Relaxed point defects in NiRuSc2 (Fm-3m)

Each is one defect in a periodic cell, named by the atoms that it adds and removes. Nearby atoms may have rearranged, and its site needn't be the most stable one. Unless it was free, the lattice is the bulk crystal's, which may come from another functional.

One Ni vacancy (Ni15Ru16Sc32, net moment 3.7 μB), relaxed in r2SCAN:
63
Lattice="-6.3401 6.3401 -6.3401 6.3401 6.3401 -6.3401 6.3401 -6.3401 -6.3401" pbc="T T T"
Sc 4.752 4.752 -14.268
Ni 3.165 3.165 -12.68
Ru 6.34 3.17 -12.68
Ru 3.17 6.34 -12.68
Sc 1.573 1.573 -11.108
Sc 4.752 1.588 -11.092
Sc 7.928 1.588 -11.092
Sc 1.588 4.752 -11.092
Sc 4.752 4.752 -11.092
Sc 1.588 7.928 -11.092
Ru 0 0 -9.48
Ni 3.165 0 -9.516
Ru 6.34 0 -9.51
Ni 9.516 0 -9.516
Ni 0 3.165 -9.516
Ru 3.17 3.17 -9.51
Ni 6.34 3.176 -9.505
Ru 0 6.34 -9.51
Ni 3.176 6.34 -9.505
Ni 0 9.516 -9.516
Sc 1.588 -1.588 -7.928
Sc 4.752 -1.588 -7.928
Sc 7.928 -1.588 -7.928
Sc -1.588 1.588 -7.928
Sc 1.588 1.588 -7.928
Sc 4.752 1.588 -7.928
Sc 7.928 1.588 -7.928
Sc -1.588 4.752 -7.928
Sc 1.588 4.752 -7.928
Sc 4.767 4.767 -7.913
Sc -1.588 7.928 -7.928
Sc 1.588 7.928 -7.928
Ni 3.176 -3.176 -6.34
Ru 6.34 -3.14 -6.34
Ni 0 0 -6.34
Ru 3.17 0 -6.34
Ni 6.34 0 -6.34
Ru 6.34 3.14 -6.34
Ni -3.176 3.176 -6.34
Ru 0 3.17 -6.34
Ni 3.176 3.176 -6.34
Ru -3.14 6.34 -6.34
Ni 0 6.34 -6.34
Ru 3.14 6.34 -6.34
Sc 4.767 -4.767 -4.767
Sc 1.588 -1.588 -4.752
Sc 4.752 -1.588 -4.752
Sc -1.588 1.588 -4.752
Sc 1.588 1.588 -4.752
Sc 4.752 1.588 -4.752
Sc -4.767 4.767 -4.767
Sc -1.588 4.752 -4.752
Sc 1.588 4.752 -4.752
Sc 4.767 4.767 -4.767
Ru 3.17 -3.17 -3.17
Ru 0 0 -3.2
Ni 3.165 0 -3.165
Ru -3.17 3.17 -3.17
Ni 0 3.165 -3.165
Ru 3.17 3.17 -3.17
Sc 1.573 -1.573 -1.573
Sc -1.573 1.573 -1.573
Sc 1.573 1.573 -1.573
